Relaxed structures from a DFT study of an ordered monolayer of the thiol C11H22S (R-SH → RS* + H*, R = undec-10-enyl, H* on a surface anion) on bare α-Al2O3(0001)

They can include metastable forms, forms that only their symmetry keeps from distorting, and reference structures, such as a clean host or a free molecule. Many lattices were held, and may come from another functional. Learned potentials proposed many of the starting structures, and made any amorphous part.

A free molecule (11 C, 22 H and 1 S atoms), relaxed in rev-vdW-DF2:
34
pbc="F F F"
S -0.577 0.11 -7.3
C 0.386 -0.077 -5.761
C -0.427 0.092 -4.482
C 0.434 -0.018 -3.222
C -0.372 0.139 -1.932
C 0.48 0.035 -0.666
C -0.327 0.188 0.623
C 0.522 0.079 1.889
C -0.29 0.22 3.176
C 0.567 0.103 4.445
C -0.23 0.27 5.702
C -0.378 -0.661 6.648
H -1.409 -0.935 -7.09
H 1.161 0.704 -5.832
H 0.906 -1.048 -5.774
H -1.222 -0.676 -4.453
H -0.941 1.068 -4.505
H 0.952 -0.995 -3.212
H 1.229 0.751 -3.253
H -0.892 1.115 -1.944
H -1.166 -0.63 -1.902
H 1.273 0.805 -0.695
H 1.002 -0.94 -0.656
H -1.123 -0.581 0.649
H -0.848 1.165 0.615
H 1.313 0.852 1.868
H 1.046 -0.896 1.894
H -0.813 1.195 3.176
H -1.081 -0.552 3.204
H 1.081 -0.874 4.458
H 1.358 0.877 4.405
H -0.741 1.235 5.821
H -0.983 -0.486 7.538
H 0.111 -1.635 6.566

A free molecule (11 C, 22 H and 1 S atoms), relaxed in rev-vdW-DF2:
34
pbc="F F F"
S 0.735 -0.236 -7.217
C -0.292 -0.082 -5.715
C 0.491 -0.134 -4.407
C -0.417 -0.051 -3.177
C 0.356 -0.093 -1.859
C -0.542 -0.005 -0.625
C 0.231 -0.043 0.694
C -0.668 0.047 1.927
C 0.105 0.007 3.245
C -0.805 0.101 4.466
C -0.127 0.07 5.805
C 1.186 -0.029 6.03
H 1.465 0.884 -7.019
H -0.894 0.838 -5.78
H -0.992 -0.931 -5.779
H 1.217 0.7 -4.385
H 1.086 -1.063 -4.377
H -1.144 -0.884 -3.202
H -1.013 0.879 -3.221
H 1.088 0.736 -1.838
H 0.95 -1.025 -1.813
H -1.137 0.926 -0.672
H -1.272 -0.836 -0.644
H 0.962 0.788 0.713
H 0.826 -0.975 0.742
H -1.4 -0.782 1.906
H -1.261 0.979 1.878
H 0.836 0.836 3.265
H 0.695 -0.926 3.295
H -1.55 -0.72 4.433
H -1.411 1.026 4.402
H -0.801 0.138 6.668
H 1.912 -0.1 5.218
H 1.584 -0.043 7.045

A free molecule (11 C, 22 H and 1 S atoms), relaxed in rev-vdW-DF2:
34
pbc="F F F"
S 0.824 0.214 -7.171
C -0.297 0.06 -5.73
C 0.529 0.102 -4.449
C -0.34 -0.02 -3.196
C 0.468 0.016 -1.898
C -0.398 -0.106 -0.645
C 0.403 -0.068 0.656
C -0.466 -0.192 1.907
C 0.334 -0.143 3.209
C -0.549 -0.263 4.461
C 0.243 -0.235 5.733
C 0.134 0.695 6.684
H -0.126 0.151 -8.129
H -0.848 -0.891 -5.8
H -1.022 0.888 -5.745
H 1.273 -0.716 -4.464
H 1.101 1.047 -4.412
H -0.918 -0.962 -3.241
H -1.084 0.798 -3.186
H 1.046 0.958 -1.853
H 1.214 -0.801 -1.909
H -0.976 -1.049 -0.69
H -1.145 0.711 -0.636
H 0.98 0.875 0.703
H 1.151 -0.884 0.648
H -1.037 -1.139 1.864
H -1.218 0.618 1.911
H 1.085 -0.956 3.212
H 0.903 0.803 3.26
H -1.115 -1.212 4.4
H -1.294 0.552 4.469
H 0.976 -1.042 5.859
H -0.583 1.517 6.594
H 0.75 0.672 7.585

A free molecule (11 C, 22 H and 1 S atoms), relaxed in rev-vdW-DF2:
34
pbc="F F F"
S -0.988 0 -7.088
C 0.19 0 -5.685
C -0.593 0 -4.375
C 0.325 0.001 -3.151
C -0.438 -0.004 -1.827
C 0.478 0.001 -0.604
C -0.277 -0.003 0.726
C 0.646 0.001 1.944
C -0.104 0 3.277
C 0.835 0.003 4.48
C 0.184 0.001 5.832
C -1.127 0 6.084
H -0.068 0 -8.077
H 0.829 -0.893 -5.749
H 0.829 0.893 -5.748
H -1.254 0.885 -4.343
H -1.253 -0.886 -4.343
H 0.992 -0.881 -3.192
H 0.985 0.888 -3.189
H -1.097 -0.892 -1.788
H -1.107 0.877 -1.787
H 1.137 0.888 -0.645
H 1.147 -0.879 -0.646
H -0.946 0.877 0.77
H -0.936 -0.891 0.77
H 1.314 -0.88 1.899
H 1.306 0.888 1.896
H -0.764 -0.885 3.325
H -0.767 0.883 3.323
H 1.513 -0.872 4.417
H 1.509 0.88 4.417
H 0.879 0.002 6.681
H -1.505 -0.001 7.108
H -1.874 0 5.288

A slab (8 Al, 11 C, 22 H, 12 O and 1 S atoms), relaxed in rev-vdW-DF2 with the first 5 atoms held:
54
Lattice="4.4914 -1.5559 0 -0.8983 4.6676 0 0 0 42" pbc="T T F"
Al 0.001 0 1
O 2.917 -0.966 1.137
O 1.299 1.069 1.137
O 3.871 1.453 1.137
Al 0.899 2.593 2.002
Al 2.697 0.518 2.298
O -0.213 1.619 3.286
O 2.296 2.111 3.303
O 0.62 4.047 3.308
Al 4.489 -1.551 4.181
Al 0.907 2.594 4.638
O 3.136 -1.07 5.509
O 1.088 0.962 5.516
O 3.866 1.623 5.487
Al 2.656 0.513 6.433
Al -0.853 4.584 6.782
O 1.599 -0.51 7.573
O 2.5 1.943 7.636
O 4.206 -0.09 7.889
Al 1.063 2.631 8.35
H 3.674 -0.314 8.715
S 1.393 3.398 10.402
H 3.049 1.664 10.841
C 2.199 2.081 11.401
H 1.467 1.274 11.555
H 4.323 -1.237 12.559
C 2.667 2.644 12.736
H -0.386 2.633 13.122
H 1.822 3.138 13.251
C 3.254 1.559 13.638
H 2.501 0.762 13.788
H 0.892 -0.246 14.847
C 3.706 2.093 14.996
H 0.607 2.056 15.46
H 2.86 2.613 15.486
C -0.251 2.57 15.935
H 3.464 0.237 16.076
H 0.961 3.88 17.156
C 0.17 3.119 17.296
H 1.509 1.496 17.812
H -0.684 3.657 17.753
C 0.665 2.05 18.267
H -0.136 1.301 18.422
H 1.944 3.312 19.47
C 1.092 2.62 19.617
H 0.272 3.233 20.036
H 2.252 0.875 20.211
C 1.483 1.545 20.637
H 0.596 0.907 20.831
C 1.977 2.115 21.935
H 3.566 0.757 22.299
H 1.434 2.99 22.316
C 3.004 1.631 22.64
H 3.315 2.08 23.586

A slab (8 Al, 11 C, 22 H, 12 O and 1 S atoms), relaxed in rev-vdW-DF2 with the first 5 atoms held:
54
Lattice="4.4914 -1.5559 0 -0.8983 4.6676 0 0 0 42" pbc="T T F"
Al 0.001 0 1
O 2.917 -0.966 1.137
O 1.299 1.069 1.137
O 3.871 1.453 1.137
Al 0.899 2.593 2.002
Al 2.697 0.518 2.299
O -0.214 1.618 3.288
O 2.295 2.11 3.305
O 0.619 4.046 3.307
Al 4.489 -1.553 4.18
Al 0.907 2.592 4.639
O 3.131 -1.067 5.51
O 1.087 0.958 5.517
O 3.867 1.623 5.489
Al 2.654 0.511 6.443
Al -0.854 4.585 6.777
O 1.586 -0.504 7.599
O 2.491 1.95 7.621
O 4.19 -0.08 7.881
Al 1.057 2.63 8.353
H 3.678 -0.337 8.711
S 1.766 2.965 10.425
H 1.114 0.156 10.694
C 0.497 3.955 11.309
H -0.397 3.328 11.441
H 2.799 0.411 12.507
C 1.926 -0.249 12.659
H 0.504 1.361 12.863
H 1.388 3.549 13.24
C 0.854 0.494 13.454
H 3.566 2.947 13.577
H 2.206 1.631 14.707
C 1.33 0.965 14.827
H -0.111 2.563 15.034
H 1.689 0.097 15.412
C 0.247 1.693 15.618
H 3.861 -0.529 15.729
H 1.573 2.835 16.894
C 0.701 2.162 17.001
H 3.75 2.2 17.201
H 1.062 1.294 17.583
C -0.396 2.88 17.782
H 3.216 0.657 17.866
H 0.933 3.97 19.099
C 0.032 3.333 19.177
H 4.042 -1.247 19.288
H 0.328 2.458 19.784
C 3.429 2.551 19.915
H 2.52 1.931 20.005
C 0.257 -0.078 21.271
H 1.262 0.361 21.334
H 2.099 2.535 22.368
C 3.105 2.966 22.378
H 4.367 -1.319 23.334

A slab (8 Al, 11 C, 22 H, 12 O and 1 S atoms), relaxed in rev-vdW-DF2 with the first 5 atoms held:
54
Lattice="4.4914 -1.5559 0 -0.8983 4.6676 0 0 0 42" pbc="T T F"
Al 0.001 0 1
O 2.917 -0.966 1.137
O 1.299 1.069 1.137
O 3.871 1.453 1.137
Al 0.899 2.593 2.002
Al 2.697 0.518 2.299
O -0.213 1.619 3.288
O 2.295 2.111 3.305
O 0.619 4.047 3.307
Al 4.489 -1.552 4.181
Al 0.907 2.594 4.639
O 3.132 -1.066 5.51
O 1.087 0.96 5.517
O 3.867 1.624 5.489
Al 2.655 0.513 6.442
Al -0.854 4.588 6.777
O 1.586 -0.502 7.597
O 2.492 1.952 7.622
O 4.19 -0.079 7.882
Al 1.058 2.632 8.352
H 3.676 -0.332 8.71
S 1.75 2.98 10.426
H 1.063 0.146 10.648
C 0.454 3.96 11.279
H -0.43 3.317 11.406
H 2.712 0.458 12.486
C 1.848 -0.215 12.632
H 0.403 1.379 12.792
H 1.313 3.598 13.231
C 0.748 0.519 13.395
H 3.465 2.961 13.497
H 2.047 1.68 14.682
C 1.18 0.999 14.779
H -0.29 2.573 14.953
H 1.539 0.136 15.373
C 0.065 1.706 15.543
H 3.687 -0.531 15.625
C 0.474 2.173 16.938
H 1.339 2.86 16.857
H 3.483 2.178 17.104
H 0.832 1.306 17.526
C 3.84 1.313 17.695
H 2.975 0.625 17.77
H 0.6 4.034 19.026
C -0.259 3.339 19.095
H 2.72 3.309 19.194
H 0.089 2.483 19.699
C 3.081 2.476 19.83
H 2.235 1.775 19.936
H 0.717 0.607 21.178
C 3.469 3.013 21.173
C 2.886 2.701 22.333
H 2.05 1.998 22.385
H 3.222 3.138 23.276

A slab (24 Al, 22 C, 44 H, 36 O and 2 S atoms), relaxed in rev-vdW-DF2 with the first 15 atoms held:
128
Lattice="1.7966 12.4468 0 -4.4914 1.5559 0 0 0 42" pbc="T T F"
Al -4.49 1.556 1
Al -0.897 4.668 1
Al -1.796 9.335 1
O -1.574 0.59 1.137
O -3.192 2.625 1.137
O -0.621 3.009 1.137
O -2.472 5.258 1.137
O 0.401 5.737 1.137
O -1.519 7.677 1.137
O 1.121 8.369 1.137
O -0.498 10.404 1.137
O -2.417 12.344 1.137
Al -3.592 4.149 2.002
Al 0.001 7.261 2.002
Al -0.897 11.929 2.002
Al -1.797 2.066 2.296
Al -2.684 6.756 2.304
Al 0.893 9.85 2.304
O -0.192 1.614 3.297
O -2.148 3.67 3.325
O -3.854 5.584 3.31
O -1.135 6.268 3.313
O -3.108 8.341 3.296
O -0.3 8.716 3.299
O -2.018 10.971 3.294
O 0.49 11.446 3.286
O -1.188 13.409 3.316
Al -0.843 4.682 4.221
Al -1.817 9.343 4.206
Al 1.761 12.414 4.207
Al -3.559 4.131 4.514
Al -0.921 11.925 4.648
Al -0.006 7.299 4.676
O -1.37 0.475 5.448
O 0.195 5.63 5.488
O -1.554 7.894 5.487
O -3.181 9.882 5.502
O -0.721 10.32 5.519
O -2.424 12.576 5.517
O -3.322 2.629 5.598
O -0.523 3.166 5.581
O -2.351 5.054 5.665
Al -1.774 1.949 6.479
Al 0.827 9.887 6.504
Al -2.67 6.842 6.637
Al -1.788 9.342 6.816
Al -0.82 4.812 6.872
Al -2.692 13.941 6.89
Al -3.621 4.186 7.095
O -2.923 1.108 7.63
O -0.376 1.544 7.635
O -2.982 8.315 7.634
O -0.256 8.91 7.64
O -2.018 3.588 7.72
O -3.845 5.806 7.682
O -1.261 6.287 7.707
O 0.619 11.336 7.675
O -2.138 10.915 7.843
Al 0.002 7.325 8.379
Al -0.758 12.063 8.489
H -1.87 3.253 8.628
H -2.665 10.689 8.658
H -3.028 6.933 9.956
S 0.472 7.558 10.516
S -1.033 12.468 10.623
H -0.875 4.882 10.774
H -0.666 10.053 10.76
C -3.426 7.396 10.874
H -3.752 4.552 11.117
C -0.042 4.996 11.496
C -0.588 10.888 11.474
H -2.582 7.506 11.572
H 0.466 10.961 11.787
C 0.436 3.624 11.98
H -1.541 2.748 12.185
H -2.555 10.563 12.273
H -0.466 5.549 12.356
H 0.001 0.842 12.58
H -3.148 5.31 12.6
H -0.936 8.557 12.605
C -1.522 10.629 12.653
C -0.635 2.906 12.802
C -0.193 1.568 13.394
C -1.156 9.325 13.368
H -1.492 11.484 13.352
H -0.941 3.577 13.63
H -3.187 8.669 13.72
H -2.197 0.884 13.832
H -3.722 3.256 13.928
H -0.214 9.454 13.933
H -1.566 6.747 14.069
H 1.117 11.358 14.221
C -2.245 8.78 14.293
C -1.233 1.001 14.362
C -1.849 7.431 14.894
C 0.968 12.123 15.008
H 0.635 5.096 15.128
H -2.467 9.504 15.102
H -1.415 1.747 15.162
H -2.256 4.742 15.392
H -0.935 7.554 15.508
H -1.012 11.405 15.532
H -2.54 13.798 15.502
C -2.936 6.763 15.735
H 0.651 9.573 15.999
C -0.048 11.611 16.032
C -2.501 5.393 16.256
H -0.002 3.047 16.566
H -3.206 7.418 16.586
H -2.891 2.697 16.658
H -1.56 5.502 16.829
C 0.433 10.349 16.762
H -0.26 12.402 16.777
C -3.543 4.692 17.125
H -1.576 9.615 17.345
H 1.386 10.556 17.281
C -3.085 3.296 17.572
C -0.569 9.812 17.739
H -0.613 0.953 18.019
H -3.764 5.31 18.016
H -2.122 3.367 18.109
C -4.086 2.577 18.424
C -0.321 9.572 19.03
H 0.668 9.759 19.461
C -3.828 2.026 19.613
H -1.092 9.181 19.698
H -2.828 2.071 20.056
H 1.685 12.397 20.181

A slab (24 Al, 22 C, 44 H, 36 O and 2 S atoms), relaxed in rev-vdW-DF2 with the first 15 atoms held:
128
Lattice="2.6948 7.7793 0 -5.3896 6.2234 0 0 0 42" pbc="T T F"
Al -0.897 4.668 1
Al -5.389 6.224 1
Al -1.796 9.335 1
O -0.621 3.009 1.137
O -2.472 5.258 1.137
O 0.401 5.737 1.137
O -4.091 7.293 1.137
O -1.519 7.677 1.137
O 1.121 8.369 1.137
O -3.37 9.925 1.137
O -0.498 10.404 1.137
O -2.417 12.344 1.137
Al 0.899 2.594 2.002
Al -3.592 4.149 2.002
Al 0.001 7.261 2.002
Al 1.797 5.187 2.3
Al -2.693 6.749 2.299
Al 0.9 9.849 2.301
O -0.221 1.631 3.281
O -2.188 3.688 3.302
O 0.626 4.047 3.293
O -3.877 5.596 3.304
O -1.13 6.278 3.323
O 1.41 6.768 3.307
O -3.093 8.334 3.288
O -0.298 8.727 3.324
O -1.998 10.949 3.302
Al -0.003 0.028 4.198
Al -0.86 4.652 4.191
Al -1.835 9.321 4.23
Al -3.587 4.151 4.525
Al 0.899 2.604 4.661
Al -0.011 7.257 4.66
O 1.328 8.241 5.446
O -0.653 3.234 5.483
O 0.175 5.628 5.519
O -4.278 7.179 5.459
O -1.534 7.894 5.526
O -3.173 9.823 5.497
O -0.64 10.425 5.611
O -2.323 12.497 5.589
O -2.363 5.104 5.675
Al -2.773 6.841 6.517
Al 0.94 9.761 6.463
Al 1.779 5.154 6.613
Al -0.811 4.67 6.798
Al -0.007 0.018 6.85
Al -1.822 9.304 6.917
Al -0.944 11.944 7.136
O -0.38 1.577 7.587
O 1.52 6.691 7.61
O -0.236 8.888 7.615
O 0.635 4.192 7.663
O -3.83 5.813 7.666
O -2.984 8.232 7.728
O -2.178 10.874 7.691
O -2.025 3.613 7.763
O -1.24 6.245 7.813
Al 0.85 2.584 8.37
Al 0.166 7.397 8.453
H -1.836 6.055 8.576
H -1.774 3.303 8.687
H -3.232 12.144 10.196
H 2.64 7.629 10.35
S -0.133 2.545 10.357
S 0.23 7.358 10.647
C 2.012 6.838 10.786
H -3.747 10.332 10.935
C 0.748 3.731 11.451
H 0.074 4.586 11.614
H -1.655 11.216 11.751
H -3.529 4.98 12.019
H -3.326 7.496 11.962
C -3 12.842 12.248
H -2.196 8.824 12.281
C -1.655 12.117 12.396
H 1.602 6.026 12.749
C -3.09 8.305 12.679
H 2.419 7.595 12.769
C -4.257 9.287 12.764
H 0.245 2.55 13.177
H -0.144 9.991 13.284
H -1.608 6.005 13.432
H -3.993 10.081 13.487
H -1.913 3.658 13.701
H -0.654 7.445 13.792
C -1.365 11.691 13.838
C -0.104 10.84 13.995
C -1.527 6.856 14.136
C -2.781 7.719 14.056
H -2.232 11.118 14.221
H -3.655 7.133 14.402
H -3.983 4.809 14.483
H -2.675 8.553 14.779
H 1.351 8.651 14.816
H -0.044 4.676 14.928
H -0.457 2.319 15.306
H 0.871 6.134 15.322
C 0.09 10.3 15.416
C -1.33 1.69 15.564
C 0.014 5.512 15.65
C -1.268 6.334 15.551
H -0.786 9.682 15.694
H -2.128 5.718 15.883
H -2.587 3.363 16.136
H -2.578 13.48 16.233
H -1.22 7.189 16.254
H -3.897 9.548 16.28
H -4.342 7.121 16.741
H -2.938 10.967 16.734
C 0.305 4.945 17.038
C -5.205 6.487 17.014
C 1.586 8.87 16.954
C -3.791 10.339 17.05
H 0.723 8.234 17.23
H -0.542 4.313 17.367
H -1.069 1.897 17.711
H 0.379 5.765 17.776
C -4.946 5.835 18.338
C -3.48 9.691 18.364
H -1.504 10.421 18.621
H -2.986 6.577 18.68
H 2.332 6.76 18.735
H -4.275 9.068 18.795
C -3.815 5.959 19.039
C -2.32 9.807 19.017
H -3.678 5.45 19.996
H -2.144 9.298 19.966

A slab (24 Al, 22 C, 44 H, 36 O and 2 S atoms), relaxed in rev-vdW-DF2 with the first 15 atoms held:
128
Lattice="1.7966 12.4468 0 -4.4914 1.5559 0 0 0 42" pbc="T T F"
Al -4.49 1.556 1
Al -0.897 4.668 1
Al -1.796 9.335 1
O -1.574 0.59 1.137
O -3.192 2.625 1.137
O -0.621 3.009 1.137
O -2.472 5.258 1.137
O 0.401 5.737 1.137
O -1.519 7.677 1.137
O 1.121 8.369 1.137
O -0.498 10.404 1.137
O -2.417 12.344 1.137
Al -3.592 4.149 2.002
Al 0.001 7.261 2.002
Al -0.897 11.929 2.002
Al -1.798 2.072 2.303
Al -2.692 6.746 2.295
Al 0.9 9.855 2.301
O -0.219 1.624 3.306
O -2.192 3.672 3.306
O -3.875 5.601 3.308
O -1.116 6.283 3.294
O -3.09 8.328 3.294
O -0.282 8.711 3.289
O -2.008 10.962 3.3
O 0.5 11.455 3.292
O -1.181 13.388 3.314
Al -0.9 4.674 4.184
Al -1.788 9.333 4.19
Al 1.786 12.444 4.19
Al -3.592 4.153 4.616
Al 0.01 7.269 4.621
Al -0.906 11.924 4.652
O -3.373 2.551 5.526
O -0.613 3.211 5.53
O -2.289 5.169 5.535
O 0.191 5.638 5.51
O -1.502 7.881 5.487
O -3.155 9.803 5.458
O -0.645 10.295 5.502
O -2.455 12.564 5.506
O 0.402 12.908 5.54
Al -2.71 6.82 6.431
Al 0.926 9.77 6.431
Al -1.815 2.047 6.539
Al -0.864 4.659 6.776
Al -1.74 9.352 6.817
Al 1.788 12.441 6.782
O -2.993 1.124 7.629
O -2.902 8.236 7.627
O -0.212 8.912 7.642
O -2.16 10.918 7.611
O -0.421 1.508 7.693
O -1.983 3.595 7.713
O -3.809 5.816 7.667
O -1.212 6.249 7.737
Al -3.598 4.122 7.809
O 0.629 11.383 7.887
Al 0.183 7.383 8.376
Al -1.033 12.015 8.395
H -1.741 6.156 8.565
H 1.094 11.027 8.698
H 0.613 4.946 9.877
S -0.16 7.172 10.545
H -1.707 9.927 10.483
S -1.581 12.371 10.506
C 0.351 5.417 10.837
H -1.646 4.577 10.89
H -0.15 2.596 11.062
C -1.414 10.681 11.234
C -0.751 4.637 11.542
H -3.227 7 11.453
H -0.345 10.536 11.467
C -0.319 3.229 11.96
H 1.158 8.996 12.198
H -2.317 2.473 12.327
H -1.859 8.394 12.31
H -1.068 5.198 12.443
H -3.841 4.841 12.491
C -2.27 10.499 12.483
H -0.85 0.477 12.555
C -1.355 2.563 12.867
C -1.973 9.138 13.119
H -2.081 11.318 13.198
C -0.949 1.19 13.398
H 0.487 7.004 13.581
H -0.987 9.172 13.62
H -1.542 3.237 13.728
H -2.444 6.566 13.789
H 0.051 1.256 13.871
H -1.164 13.074 13.945
C -3.026 8.62 14.097
H 0.285 11.001 14.165
C -0.163 13.106 14.415
C -2.644 7.245 14.644
H -3.163 9.331 14.934
H -0.162 4.965 15.005
C 0.182 11.733 14.99
H -3.07 4.571 15.143
H -2.042 1.384 15.249
H -1.686 7.321 15.194
C -3.691 6.599 15.548
H -1.828 11.091 15.492
H 1.173 11.777 15.48
H -0.29 9.152 15.879
C -3.263 5.212 16.027
C -0.854 11.228 15.996
H -3.693 2.534 16.356
H -0.769 2.921 16.409
H 0.607 5.695 16.423
H -2.296 5.293 16.56
C -0.432 9.915 16.671
H -1.025 11.994 16.776
C 0.208 2.962 16.926
H 0.549 10.05 17.163
C -3.852 3.093 17.301
H -2.45 9.238 17.288
C -1.433 9.415 17.667
H -1.397 0.823 17.773
H -2.876 3.115 17.818
H 0.047 3.557 17.845
C -0.361 0.801 18.137
C -1.177 9.195 18.96
C -0.087 0.132 19.26
H -0.178 9.365 19.376
H -1.947 8.838 19.647
H -3.562 1.642 19.664
H 0.93 12.05 19.814

A slab (16 Al, 11 C, 22 H, 24 O and 1 S atoms), relaxed in rev-vdW-DF2 with the first 10 atoms held:
74
Lattice="2.6948 7.7793 0 -4.4914 1.5559 0 0 0 42" pbc="T T F"
Al -4.49 1.556 1
Al -0.897 4.668 1
O -1.574 0.59 1.137
O -3.192 2.625 1.137
O -0.621 3.009 1.137
O -2.472 5.258 1.137
O 0.401 5.737 1.137
O -1.519 7.677 1.137
Al -3.592 4.149 2.002
Al 0.001 7.261 2.002
Al -1.791 2.083 2.304
Al 1.794 5.179 2.301
O -0.239 1.611 3.325
O -2.213 3.668 3.281
O 0.594 4.068 3.31
O -1.096 6.285 3.292
O 1.437 6.788 3.323
O -0.269 8.704 3.305
Al -4.445 1.562 4.243
Al -0.946 4.647 4.22
Al 0.023 7.254 4.515
Al 0.866 2.613 4.674
O -2.286 5.175 5.448
O -3.403 2.531 5.497
O -0.65 3.267 5.512
O 0.256 5.759 5.596
O -1.433 7.855 5.567
O 1.234 8.192 5.661
Al -2.698 6.642 6.506
Al -1.798 2.2 6.681
Al 0.06 0.182 6.896
Al -0.916 4.665 6.913
Al -0.036 7.334 7.086
O -1.286 6.267 7.633
O -2.965 1.162 7.688
O -0.372 1.665 7.713
O -2.127 3.661 7.697
O 0.64 4.263 7.66
O 1.562 6.738 7.712
Al 0.871 2.688 8.477
H 1.698 6.422 8.639
H -1.422 5.212 9.964
H 1.132 5.52 10.023
H -1.636 7.537 10.316
S 0.896 2.796 10.681
C -2.499 6.962 10.717
C -2.126 5.476 10.766
H 0.335 7.608 11.339
H -0.646 0.252 11.454
H -1.617 5.241 11.715
C 1.236 7.485 11.973
C 1.601 6.004 12.067
H 0.756 5.425 12.489
H -3.008 1.946 12.639
H -1.3 2.368 12.64
H -2.048 7.431 12.772
C -2.076 1.839 13.225
C 0.994 8.141 13.334
H -3.447 4.171 13.845
H -1.714 4.511 13.909
H 0.202 7.59 13.879
H 1.913 8.04 13.944
C -2.54 4.02 14.46
C -2.244 2.525 14.581
H 0.581 4.891 15.136
H -3.055 2.032 15.152
H -1.322 2.384 15.181
C 1.496 4.626 15.684
C -2.711 4.716 15.818
H 2.026 6.658 15.999
C -2.211 7.161 16.145
H -3.544 4.225 16.359
H -1.804 4.568 16.432
H -1.288 6.941 16.69

A slab (16 Al, 11 C, 22 H, 24 O and 1 S atoms), relaxed in rev-vdW-DF2 with the first 10 atoms held:
74
Lattice="2.6948 7.7793 0 -4.4914 1.5559 0 0 0 42" pbc="T T F"
Al -4.49 1.556 1
Al -0.897 4.668 1
O -1.574 0.59 1.137
O -3.192 2.625 1.137
O -0.621 3.009 1.137
O -2.472 5.258 1.137
O 0.401 5.737 1.137
O -1.519 7.677 1.137
Al -3.592 4.149 2.002
Al 0.001 7.261 2.002
Al -1.796 2.073 2.301
Al -2.693 6.743 2.3
O -0.212 1.624 3.295
O -2.189 3.67 3.304
O 0.619 4.045 3.311
O -1.115 6.284 3.297
O 1.397 6.777 3.298
O -0.285 8.715 3.297
Al -0.002 0.004 4.19
Al -0.899 4.668 4.186
Al -3.588 4.14 4.628
Al 0.006 7.27 4.633
O -1.371 0.479 5.483
O -3.362 2.525 5.516
O -0.612 3.205 5.526
O -2.285 5.155 5.533
O 0.188 5.628 5.521
O -1.524 7.866 5.486
Al 1.769 5.219 6.436
Al -1.795 2.033 6.514
Al -0.866 4.628 6.784
Al -1.782 9.29 6.789
O -2.947 1.1 7.625
O 1.567 6.633 7.64
O -0.404 1.476 7.701
O -1.987 3.57 7.718
O 0.676 4.221 7.69
O -1.224 6.221 7.741
Al -3.595 4.094 7.952
Al 0.16 7.361 8.357
H -1.758 6.126 8.566
H -1.608 9.15 9.848
H -1.938 2.276 10.156
H -3.57 4.104 10.3
S -0.228 7.252 10.534
C -0.995 8.917 10.731
C -2.654 2.221 10.996
C -3.29 3.59 11.265
H -1.493 4.787 11.513
H -1.688 8.831 11.583
H 1.118 4.86 11.713
H 0.232 1.9 11.779
H -2.07 1.931 11.889
C -2.398 4.517 12.088
C 1.401 4.231 12.579
H -2.041 3.94 12.964
H -1.249 6.814 13.017
H 0.458 3.962 13.092
H 1.207 6.864 13.067
C -2.209 6.606 13.524
H -1.031 1.323 13.867
C 1.646 6.373 13.957
H -0.964 8.991 13.958
H -1.956 5.997 14.415
H 0.799 6.18 14.642
C -1.854 8.894 14.61
C -0.651 0.955 14.844
H -3.191 3.55 14.864
C 0.334 1.946 15.386
H -1.53 0.895 15.511
H -1.484 8.48 15.567
C 0.122 2.757 16.426
H 0.882 3.466 16.763
H -0.823 2.741 16.977

A slab (16 Al, 11 C, 22 H, 24 O and 1 S atoms), relaxed in rev-vdW-DF2 with the first 10 atoms held:
74
Lattice="2.6948 7.7793 0 -4.4914 1.5559 0 0 0 42" pbc="T T F"
Al -4.49 1.556 1
Al -0.897 4.668 1
O -1.574 0.59 1.137
O -3.192 2.625 1.137
O -0.621 3.009 1.137
O -2.472 5.258 1.137
O 0.401 5.737 1.137
O -1.519 7.677 1.137
Al -3.592 4.149 2.002
Al 0.001 7.261 2.002
Al -1.799 2.067 2.302
Al -2.689 6.751 2.304
O -0.198 1.618 3.295
O -2.157 3.675 3.323
O 0.629 4.035 3.305
O -1.138 6.279 3.324
O 1.38 6.781 3.28
O -0.303 8.737 3.31
Al -0.853 4.673 4.239
Al 2.647 7.758 4.222
Al -3.571 4.142 4.518
Al -0.031 7.281 4.674
O -1.387 0.508 5.449
O 0.194 5.641 5.491
O -1.546 7.938 5.508
O -3.337 2.653 5.605
O -0.537 3.188 5.572
O -2.358 5.077 5.659
Al -1.799 1.971 6.507
Al 1.799 5.314 6.668
Al -0.835 4.85 6.889
Al 2.681 7.778 6.927
Al 0.86 2.666 7.093
O -0.391 1.602 7.645
O -2.947 1.152 7.658
O -2.032 3.632 7.726
O 0.631 4.277 7.685
O -1.264 6.34 7.686
O 1.471 6.767 7.697
Al -0.022 7.355 8.472
H -1.896 3.318 8.646
H -2.352 6.564 9.991
H -1.014 4.498 10.628
S -0.133 7.381 10.661
H -3.493 4.232 10.795
C -1.751 6.518 10.912
C -1.573 5.082 11.388
C -2.908 4.407 11.723
H -2.292 7.108 11.668
H -0.105 0.57 11.933
H -2.125 2.387 11.911
H 0.973 3.548 12.33
H -0.929 5.079 12.288
C -2.743 3.097 12.493
C -4.068 2.431 12.857
H -0.606 8.229 13.224
H -0.229 1.615 13.358
H -2.181 3.312 13.424
H 1.295 6.694 13.362
C -1.199 8.991 13.762
H -1.933 6.296 14.224
C 1.97 6.824 14.229
H -3.293 1.497 14.648
H 0.07 4.852 14.781
C -2.34 7.038 14.938
H 1.454 7.534 14.906
H -0.647 2.598 15.452
C 0.855 4.941 15.555
H -1.579 7.141 15.735
C 0.228 2.566 16.11
C 1.032 3.623 16.249
H 0.486 5.691 16.283
H 0.408 1.632 16.647
H -2.593 5.103 16.921
